Relaxed structures from a DFT study of these cases, among others:
- the reaction GaI* + F* + HI(g) → GaI2* + HF(g) at a top Ga atom (originally bonded to 5 F) on GaF3(01-12) at its fivefold site
- the reaction GaI2* + F* → Ga vacancy + GaFI2(g) at a top Ga atom (originally bonded to 5 F) on GaF3(01-12) at its fivefold site
- the reaction Ga* + 3 F* → Ga vacancy + GaF3(g) at a top Ga atom (originally bonded to 5 F) on GaF3(01-12) at its fivefold site
- the reaction Ga* + 3 F* + 2 HI(g) → Ga vacancy + GaFI2(g) + 2 HF(g) at a top Ga atom (originally bonded to 5 F) on GaF3(01-12) at its fivefold site
- the vacancy left by removing a top Ga atom (originally bonded to 5 F) and 3 F on GaF3(01-12) at its fivefold site
- the etch reaction GaF3(s) + 2 HI(g) → GaFI2(g) + 2 HF(g) of bulk GaF3 (R-3c)
- gaseous GaFI2
- the reaction GaI* + F* + SiI4(g) → GaI2* + SiFI3(g) at a top Ga atom (originally bonded to 5 F) on GaF3(01-12) at its fivefold site

They can include metastable forms and reference structures, such as a clean host or a free molecule. Learned potentials proposed many of the starting structures, and made any amorphous part.

A slab (F142Ga48I2), relaxed in r2SCAN+rVV10 with the first 56 atoms held:
192
Lattice="14.2072 0 0 0.9766 14.1736 0 0 0 30" pbc="T T F"
F 6.819 0.623 6
F 13.922 0.623 6
F 3.511 4.167 6.001
F 10.614 4.166 6
F 7.306 7.71 6
F 14.411 7.71 6
F 3.999 11.253 6
F 11.103 11.253 6
F 2.131 0.551 7.268
F 9.235 0.551 7.268
F 4.355 1.89 7.332
F 11.459 1.89 7.331
F 5.927 4.095 7.269
F 13.031 4.095 7.268
F 1.047 5.433 7.332
F 8.151 5.433 7.331
F 2.62 7.638 7.269
F 9.723 7.638 7.268
F 4.843 8.977 7.332
F 11.947 8.977 7.331
F 6.415 11.182 7.269
F 13.519 11.181 7.269
F 1.536 12.52 7.332
F 8.639 12.52 7.331
Ga 0.254 0.226 7.605
Ga 7.357 0.226 7.605
Ga 4.05 3.77 7.606
Ga 11.153 3.77 7.605
Ga 0.742 7.313 7.606
Ga 7.846 7.313 7.605
Ga 4.538 10.857 7.606
Ga 11.642 10.857 7.605
Ga 3.792 0.278 8.02
Ga 10.896 0.278 8.02
Ga 0.484 3.821 8.02
Ga 7.588 3.821 8.02
Ga 4.28 7.365 8.02
Ga 11.384 7.365 8.02
Ga 0.973 10.908 8.02
Ga 8.076 10.908 8.02
F 7.137 2.047 8.249
F 14.241 2.047 8.249
F 2.252 3.317 8.225
F 9.355 3.317 8.225
F 3.829 5.591 8.25
F 10.933 5.591 8.249
F 6.048 6.86 8.226
F 13.151 6.86 8.225
F 7.626 9.134 8.249
F 14.729 9.134 8.25
F 2.74 10.403 8.226
F 9.844 10.403 8.225
F 4.318 12.678 8.249
F 11.421 12.678 8.249
F 6.536 13.947 8.225
F 13.639 13.947 8.225
F 4.578 3.432 9.453
F 11.694 3.432 9.451
F 1.221 7.033 9.525
F 8.344 7.02 9.487
F 5.059 10.53 9.462
F 12.166 10.539 9.462
F 1.753 14.074 9.46
F 8.855 14.072 9.461
F 3.41 0.877 9.708
F 10.513 0.879 9.706
F 7.21 4.421 9.704
F 14.322 4.415 9.714
F 3.919 7.973 9.709
F 11.06 7.974 9.714
F 7.695 11.5 9.711
F 14.796 11.494 9.712
F 12.866 0.891 10.849
F 9.577 4.413 10.828
F 2.94 11.507 10.841
F 10.043 11.519 10.846
F 5.761 0.884 10.852
F 1.024 2.241 10.869
F 8.12 2.238 10.853
F 2.466 4.413 10.857
F 4.834 5.778 10.853
F 11.952 5.779 10.866
F 6.267 7.986 10.872
F 8.612 9.325 10.937
F 5.283 12.867 10.873
F 12.388 12.872 10.872
F 13.384 7.983 10.979
F 1.493 9.314 10.992
Ga 0.463 0.473 11.206
Ga 7.567 0.471 11.208
Ga 4.278 4.007 11.194
Ga 11.383 4.007 11.188
Ga 4.741 11.088 11.209
Ga 11.843 11.094 11.211
Ga 8.058 7.55 11.286
Ga 0.966 7.538 11.352
Ga 4.02 0.468 11.474
Ga 11.122 0.471 11.469
Ga 0.726 4.006 11.484
Ga 7.834 4.012 11.463
Ga 11.621 7.547 11.495
Ga 4.531 7.552 11.471
Ga 1.191 11.114 11.475
Ga 8.3 11.108 11.478
F 9.824 7.052 11.746
F 2.208 0.055 11.827
F 9.313 0.057 11.827
F 3.736 2.297 11.833
F 10.84 2.298 11.824
F 6.021 3.578 11.813
F 13.124 3.582 11.835
F 7.514 5.82 11.834
F 2.741 7.077 11.805
F 4.231 9.381 11.849
F 11.333 9.387 11.828
F 6.488 10.688 11.827
F 13.588 10.705 11.84
F 0.894 12.95 11.82
F 8.003 12.943 11.825
F 0.422 5.809 11.879
F 11.024 4.631 12.95
F 0.094 1.135 12.97
F 7.2 1.126 12.973
F 3.908 4.645 12.954
F 4.352 11.722 12.981
F 11.438 11.733 12.986
F 7.687 8.116 13.07
F 4.551 0.101 13.229
F 11.655 0.101 13.223
F 8.405 3.662 13.206
F 5.148 7.223 13.212
F 0.66 8.031 13.207
F 8.838 10.837 13.235
F 1.747 10.854 13.219
F 1.23 3.679 13.266
F 12.162 7.219 13.266
F 10.036 8.351 13.916
F 3.069 8.172 14.173
F 2.489 1.059 14.438
F 4.919 2.399 14.383
F 12.013 2.408 14.367
F 6.329 4.537 14.396
F 8.638 6.012 14.416
F 6.705 11.723 14.368
F 13.785 11.674 14.422
F 2.05 13.126 14.417
F 9.591 1.044 14.451
F 9.135 13.12 14.467
Ga 4.534 4.18 14.604
Ga 11.578 4.173 14.627
F 13.377 4.579 14.646
F 1.581 5.971 14.57
Ga 0.682 0.738 14.652
Ga 7.779 0.744 14.664
F 5.319 9.571 14.712
F 12.247 9.555 14.696
Ga 4.923 11.387 14.678
Ga 11.982 11.382 14.687
Ga 8.394 7.829 14.817
Ga 4.768 7.741 15.041
Ga 1.393 7.81 14.965
Ga 11.438 7.758 15.015
Ga 1.412 11.417 15.047
Ga 4.291 0.694 15.076
Ga 11.398 0.692 15.066
Ga 1.04 4.209 15.137
Ga 8.125 4.255 15.053
Ga 8.486 11.388 15.071
F 13.249 0.243 15.336
F 2.901 3.736 15.325
F 9.943 3.685 15.327
F 11.191 5.85 15.271
F 4.407 5.854 15.342
F 0.992 9.608 15.31
F 6.141 0.261 15.362
F 7.622 2.402 15.432
F 8.044 9.568 15.373
F 3.277 10.972 15.38
F 10.337 10.986 15.444
F 0.529 2.372 15.467
F 6.616 7.432 15.454
F 4.791 13.045 15.471
F 11.883 13.047 15.471
F 9.825 7.762 16.15
I 13.459 7.425 16.647
F 3.962 1.321 16.667
F 11.109 1.339 16.657
F 7.777 4.819 16.664
F 1.058 11.994 16.656
F 8.057 11.955 16.665
F 0.827 4.665 16.809
I 3.308 8.012 17.2
